Relaxed crystal structures

Sc5Hf3N8 (R-3m), relaxed in r2SCAN+rVV10:
{"group": "R-3m", "cell": {"a": 6.357, "c": 15.576}, "sites": [["Sc", "3a", 0, 0, 0], ["Sc", "3b", 0, 0, 0.5], ["Sc", "9d", 0.5, 0, 0.5], ["Hf", "9e", 0.5, 0, 0], ["N", "6c", 0, 0, 0.2516], ["N", "18h", 0.1653, 0.8347, 0.5847]]}

HfNi3 (R-3m), relaxed in r2SCAN+rVV10:
{"group": "R-3m", "cell": {"a": 5.215, "c": 19.018}, "sites": [["Hf", "3a", 0, 0, 0], ["Hf", "6c", 0, 0, 0.2186], ["Ni", "9e", 0.5, 0, 0], ["Ni", "18h", 0.1552, 0.8448, 0.5567]]}

Sc5Hf3N8 (R-3m), relaxed in PBEsol:
{"group": "R-3m", "cell": {"a": 6.329, "c": 15.507}, "sites": [["Sc", "3a", 0, 0, 0], ["Sc", "3b", 0, 0, 0.5], ["Sc", "9d", 0.5, 0, 0.5], ["Hf", "9e", 0.5, 0, 0], ["N", "6c", 0, 0, 0.2512], ["N", "18h", 0.1655, 0.8345, 0.5845]]}
